Relaxed crystal structures

Cs2LiCuMg2Te4 (C222), relaxed in r2SCAN+rVV10:
{"group": "C222", "cell": {"a": 6.403, "b": 15.62, "c": 6.402}, "sites": [["Cu", "2a", 0, 0, 0], ["Mg", "2b", 0, 0.5, 0], ["Li", "2c", 0.5, 0, 0.5], ["Mg", "2d", 0, 0, 0.5], ["Cs", "4k", 0.25, 0.25, 0.7499], ["Te", "8l", 0.2436, 0.1032, 0.2435]]}

CuTe2O4Br (Pca21), relaxed in r2SCAN+rVV10:
{"group": "Pca2_1", "cell": {"a": 5.29, "b": 18.729, "c": 5.57}, "sites": [["Te", "4a", 0.0192, 0.9126, 0.3781], ["Te", "4a", 0.9777, 0.7597, 0.6287], ["O", "4a", 0.6315, 0.8554, 0.1787], ["O", "4a", 0.363, 0.8173, 0.8308], ["O", "4a", 0.206, 0.9444, 0.0767], ["O", "4a", 0.8075, 0.7319, 0.9374], ["Br", "4a", 0.0065, 0.5852, 0.2368], ["Cu", "4a", 0.2506, 0.4982, 0.484]]}

Rb2LiCuMg2Te4 (C222), relaxed in r2SCAN+rVV10:
{"group": "C222", "cell": {"a": 6.323, "b": 15.202, "c": 6.325}, "sites": [["Cu", "2a", 0, 0, 0], ["Mg", "2b", 0, 0.5, 0], ["Li", "2c", 0.5, 0, 0.5], ["Mg", "2d", 0, 0, 0.5], ["Rb", "4k", 0.25, 0.25, 0.7511], ["Te", "8l", 0.244, 0.108, 0.2441]]}

Rb2LiCuMg2Te3Se (P1), relaxed in r2SCAN+rVV10:
{"group": "P1", "cell": {"a": 6.229, "b": 6.238, "c": 8.095, "alpha": 89.7, "beta": 112.24, "gamma": 89.46}, "sites": [["Cu", "1a", 0.004, 0.004, 0], ["Mg", "1a", 0.0075, 0.4885, 0.003], ["Mg", "1a", 0.491, 0.0059, 0.0026], ["Li", "1a", 0.4991, 0.4958, 0.0069], ["Se", "1a", 0.342, 0.2428, 0.1958], ["Te", "1a", 0.8657, 0.7554, 0.2182], ["Te", "1a", 0.6441, 0.2465, 0.78], ["Te", "1a", 0.1368, 0.754, 0.7829], ["Rb", "1a", 0.4975, 0.7558, 0.4937], ["Rb", "1a", 0.9989, 0.2487, 0.491]]}

Na2LiCuMg2Te4 (C2/m), relaxed in r2SCAN+rVV10:
{"group": "C2/m", "cell": {"a": 15.587, "b": 9.007, "c": 7.575, "beta": 89.16}, "sites": [["Na", "2a", 0, 0, 0], ["Na", "2b", 0, 0.5, 0], ["Na", "4e", 0.25, 0.25, 0], ["Cu", "4i", 0.3371, 0, 0.6026], ["Li", "4i", 0.8336, 0, 0.6313], ["Mg", "8j", 0.0863, 0.252, 0.6273], ["Te", "4i", 0.3306, 0, 0.2481], ["Te", "4i", 0.8249, 0, 0.2602], ["Te", "8j", 0.0852, 0.2588, 0.2586]]}

Rb2CuMgAlTe4 (C222), relaxed in r2SCAN+rVV10:
{"group": "C222", "cell": {"a": 6.22, "b": 15.221, "c": 6.057}, "sites": [["Cu", "2a", 0, 0, 0], ["Mg", "2b", 0, 0.5, 0], ["Al", "2d", 0, 0, 0.5], ["Rb", "4k", 0.25, 0.25, 0.756], ["Te", "8l", 0.2363, 0.1066, 0.2587]]}

CuTe2O4I (Pca21), relaxed in r2SCAN+rVV10:
{"group": "Pca2_1", "cell": {"a": 5.501, "b": 19.239, "c": 5.589}, "sites": [["Te", "4a", 0.0257, 0.9177, 0.3781], ["Te", "4a", 0.9714, 0.7703, 0.6273], ["O", "4a", 0.6262, 0.8638, 0.1781], ["O", "4a", 0.3666, 0.8246, 0.831], ["O", "4a", 0.2153, 0.9489, 0.0802], ["O", "4a", 0.7986, 0.7436, 0.9325], ["I", "4a", 0.0022, 0.5917, 0.217], ["Cu", "4a", 0.2504, 0.4997, 0.4652]]}
